Relaxed surfaces of MgCaSi2O6 (C2/c)

Miller indices refer to the conventional cell with roughly a = 9.7 Å, b = 8.9 Å, c = 5.2 Å, beta = 105.8°. A slab's termination, or an adsorbate's site, needn't be the most stable one. Unless it was free, the lattice is the bulk crystal's, which may come from another functional.

A (110) slab (4 Ca, 4 Mg, 24 O and 8 Si atoms), relaxed in r2SCAN+rVV10:
40
Lattice="5.2394 0 0 1.3184 6.4454 0 0 0 29.3467" pbc="T T F"
O 2.069 6.398 7.895
O 5.601 4.311 8.902
Si 1.734 5.284 8.963
O 2.882 4.076 9.132
Ca 1.157 1.738 9.223
Si 4.326 3.989 9.923
O 4.523 2.431 10.349
O 1.632 6.169 10.332
Mg 3.971 0.577 11.081
O 4.339 5.098 11.126
O 2.171 1.304 11.583
Mg 2.615 5.825 12.01
O 1.872 3.951 12.193
Si 2.165 2.476 12.681
O 4.787 0.194 12.869
Ca 5.199 4.512 13.29
O 3.601 2.477 13.551
O 0.97 2.216 13.848
O 3.399 5.822 13.874
Si 4.79 1.352 13.97
Si 3.087 5.443 15.377
O 4.477 0.973 15.473
O 1.667 4.579 15.499
O 4.276 4.318 15.795
Ca 2.677 2.283 16.057
O 1.771 0.156 16.478
Si 5.712 4.319 16.666
O 0.765 2.844 17.153
Mg 5.261 0.97 17.336
O 5.705 5.491 17.763
O 3.537 1.697 18.22
Mg 3.905 6.218 18.265
O 1.005 0.626 19.014
O 3.353 4.364 18.997
Si 3.551 2.806 19.423
Ca 1.48 5.057 20.124
O 4.995 2.719 20.214
Si 0.903 1.511 20.384
O 2.275 2.484 20.445
O 0.568 0.397 21.452

A (110) slab (4 Ca, 4 Mg, 24 O and 8 Si atoms), relaxed in r2SCAN+rVV10:
40
Lattice="5.2394 0 0 1.3184 6.4454 0 0 0 27.5403" pbc="T T F"
O 0.729 0.847 7.471
O 5.898 3.647 7.987
Mg 1.264 5.615 8.076
Si 0.858 2.099 8.413
O 4.798 6.186 8.771
O 2.285 2.11 9.33
Ca 4.052 4.17 9.412
O 4.884 1.909 9.642
Si 3.468 0.995 9.747
O 2.136 5.409 9.844
O 3.203 0.661 11.286
Si 1.8 5.016 11.348
O 5.606 4.153 11.404
O 3.001 3.885 11.685
Ca 1.282 1.802 11.756
O 1.764 6.175 12.449
Si 4.411 3.9 12.586
O 4.715 2.436 13.109
Mg 3.927 0.554 13.178
O 4.389 5.123 13.613
O 2.169 1.322 13.927
O 1.843 4.01 14.431
Mg 2.631 5.892 14.362
Si 2.146 2.546 14.954
O 4.793 0.27 15.091
Ca 5.275 4.643 15.784
O 3.557 2.56 15.855
O 0.952 2.292 16.136
Si 4.758 1.429 16.192
O 3.355 5.784 16.254
O 4.422 1.036 17.696
Si 3.09 5.451 17.793
O 1.674 4.536 17.898
Ca 2.506 2.275 18.128
O 4.273 4.335 18.21
O 1.76 0.259 18.77
Si 5.7 4.347 19.127
Mg 5.294 0.83 19.464
O 0.66 2.799 19.553
O 5.829 5.598 20.069

A (010) slab (6 Ca, 6 Mg, 36 O and 12 Si atoms), relaxed in r2SCAN+rVV10:
60
Lattice="5.2394 0 0 -2.6026 9.3592 0 0 0 28.3455" pbc="T T F"
O 1.727 3.323 7.521
O 3.529 6.036 7.521
Ca 0.009 4.68 7.943
Si 2.202 2.653 8.856
Si 3.054 6.706 8.856
O 2.324 1.064 9.002
O -2.307 8.295 9.002
Mg 3.93 0 9.205
O 3.704 3.268 9.423
O 1.553 6.092 9.423
O 1.076 3.265 10.002
O -1.059 6.094 10.002
Mg 1.31 0 10.518
O 4.841 1.116 10.54
O 0.415 8.243 10.54
Si -0.394 2.724 10.554
Si 0.411 6.635 10.554
Ca 2.628 4.68 11.46
O -0.754 3.416 11.935
O 0.771 5.943 11.935
O 2.069 1.268 11.96
O -2.052 8.092 11.96
Ca 3.93 0 12.463
Si 1.766 1.997 13.335
Si -1.749 7.362 13.335
O 1.756 3.596 13.388
Mg 0.009 4.68 13.363
O 3.501 5.763 13.388
O 0.344 1.398 13.979
O -0.327 7.961 13.979
O 2.964 1.398 14.366
O 2.293 7.961 14.366
Si 4.386 1.997 15.011
O -0.864 3.596 14.957
Mg 2.628 4.68 14.983
O 0.881 5.763 14.957
Si 0.871 7.362 15.011
Ca 1.31 0 15.883
O 4.689 1.268 16.386
O 1.866 3.416 16.411
O 3.391 5.943 16.411
O 0.568 8.092 16.386
Ca 0.009 4.68 16.886
Mg 3.93 0 17.827
O 2.221 1.116 17.805
Si 2.226 2.724 17.791
Si 3.03 6.635 17.791
O -2.204 8.243 17.805
O 3.696 3.265 18.343
O 1.561 6.094 18.343
O 1.084 3.268 18.923
O -1.067 6.092 18.923
Mg 1.31 0 19.14
O -0.296 1.064 19.344
O 0.313 8.295 19.344
Si -0.418 2.653 19.489
Si 0.435 6.706 19.489
Ca 2.628 4.68 20.402
O -0.893 3.323 20.824
O 0.91 6.036 20.824

A (11-1) slab (6 Ca, 6 Mg, 36 O and 12 Si atoms), relaxed in r2SCAN+rVV10:
60
Lattice="6.5788 0 0 -0.4432 7.5313 0 0 0 27.8492" pbc="T T F"
O 1.495 6.714 7.869
O 4.64 0.053 8.148
O 2.749 1.71 8.265
O 0.621 3.473 8.258
Mg 6.078 7.017 8.267
Si 3.085 0.108 8.484
Ca 5.009 2.446 8.912
Si 1.398 2.309 8.991
O 4.038 4.616 8.977
O 0.397 1.102 9.31
Ca 1.748 5.061 9.466
O 6.171 5.999 9.925
Si 4.962 4.948 10.246
O 2.357 7.357 10.225
O 2.078 2.943 10.364
O 5.553 3.588 10.839
Mg 0.343 0.108 11.103
O 5.044 0.798 11.191
O 3.961 5.69 11.384
Si 3.471 7.261 11.455
Si 1.933 2.832 11.994
O 0.821 1.714 12.274
Mg 5.337 2.41 12.401
O 1.472 4.373 12.457
O 3.352 2.681 12.679
O -0.082 6.467 12.729
O 2.903 7.335 13.014
Si 0.319 5.078 13.397
Ca 3.546 4.807 13.602
O 5.722 4.038 13.695
Ca 0.932 0.525 14.248
O 5.336 1.294 14.154
Si 4.159 0.254 14.453
O 1.132 5.528 14.835
O 4.117 6.396 15.12
O 1.127 2.651 15.17
O 3.006 0.959 15.392
Mg 5.721 2.922 15.448
O 3.658 3.618 15.575
Si 2.546 2.5 15.855
Si 0.565 5.602 16.394
O 0.075 7.173 16.466
O 6.013 4.534 16.659
Mg 4.136 5.224 16.746
O 5.505 1.744 17.01
O 2.401 2.389 17.485
Si 6.096 0.384 17.603
O 1.679 5.506 17.624
O 4.443 6.865 17.924
Ca 2.73 0.271 18.383
O 4.082 4.23 18.539
O 0.441 0.716 18.872
Ca 6.049 2.886 18.938
Si 3.081 3.023 18.859
Si 1.394 5.224 19.365
O 3.858 1.859 19.591
O 1.73 3.622 19.585
Mg 4.536 5.847 19.582
O -0.162 5.279 19.701
O 2.54 6.149 19.98

A (13-1) slab (10 Ca, 10 Mg, 60 O and 20 Si atoms), relaxed in r2SCAN+rVV10:
100
Lattice="9.195 0 0 2.907 9.2691 0 0 0 26.7499" pbc="T T F"
O 0.27 0.364 6.618
O 5.005 0.213 7.503
O 10.185 7.211 7.476
Ca 7.449 0.16 7.634
O 2.418 1.828 7.608
O 5.807 5.034 7.623
Si 1.423 0.542 7.668
Ca 7.977 5.495 7.901
O 5.366 8.546 8.064
Mg 4.628 2.026 8.19
O 3.403 6.225 8.465
Si 6.95 8.677 8.495
Mg 2.014 3.41 8.567
Si 10.979 6.48 8.627
Si 4.691 5.148 8.742
O 6.492 2.179 8.902
O 10.246 5.049 8.912
O 3.903 3.691 8.98
O 0.486 0.582 9.1
O 7.469 7.28 9.074
O 3.951 0.543 9.833
O 7.877 4.286 9.995
O 10.928 7.485 9.995
Si 7.113 2.874 10.2
O 5.243 5.641 10.178
O 1.408 2.725 10.324
Ca 4.252 7.66 10.388
Si 0.532 1.375 10.535
Mg 7.095 6.077 10.794
O 8.168 1.782 10.891
Mg 9.783 4.513 10.955
Ca 3.526 3.058 11.233
O 8.922 8.941 11.176
Si 9.976 7.645 11.346
Si 7.303 9.143 11.27
O 6.004 3.054 11.456
O 9.075 6.323 11.517
O 1.109 0.36 11.603
O 6.459 7.842 11.569
O 2.445 5.036 11.675
O 4.168 1.039 12.432
O 10.844 8.118 12.6
O 9.309 3.677 12.741
O 6.782 5.344 12.711
O 4.158 6.909 12.665
Si 6.016 3.953 12.897
Si 3.354 5.555 12.873
Ca 7.016 0.989 12.958
O 4.392 4.256 13.142
Mg 3.489 8.73 13.307
Mg 6.061 7.165 13.443
O 2.252 2.37 13.607
Ca 8.823 5.637 13.791
Si 3.29 1.071 13.877
Si 9.822 2.673 13.853
O 9.057 1.282 14.039
O 6.529 2.949 14.009
O 7.901 7.778 14.15
O 5.393 8.986 14.085
O 2.476 5.587 14.317
O 4.199 1.59 15.075
O 5.535 6.266 15.147
O 6.764 0.303 15.233
O 3.091 8.054 15.181
O 9.835 3.573 15.294
Si 8.77 8.25 15.404
Ca 3.118 3.568 15.517
Si 2.248 6.752 15.479
O 9.823 6.955 15.574
Mg 6.055 2.114 15.795
O 7.671 4.844 15.859
Mg 8.744 0.549 15.956
Si 6.112 5.251 16.215
O 5.236 3.901 16.426
Ca 5.299 8.235 16.362
O 1.401 0.985 16.572
Si 8.725 3.752 16.55
O 7.962 2.34 16.755
O 7.817 8.41 16.755
O 2.692 6.083 16.917
O 6.158 6.044 17.65
O 11.277 8.615 17.676
O 5.592 1.577 17.838
O 2.74 2.935 17.77
O 9.346 4.447 17.847
Si 1.953 1.478 18.008
Si 4.86 0.146 18.123
Mg 4.63 3.216 18.183
O 3.24 0.401 18.285
Si 2.601 7.218 18.255
Mg 2.016 4.6 18.56
O 4.184 7.349 18.686
Ca 7.862 1.131 18.849
O 0.837 1.592 19.127
O 4.226 4.798 19.142
Si 5.22 6.084 19.082
Ca 8.39 6.466 19.116
O 10.834 6.413 19.247
O 8.561 8.684 19.274
O 6.374 6.263 20.132
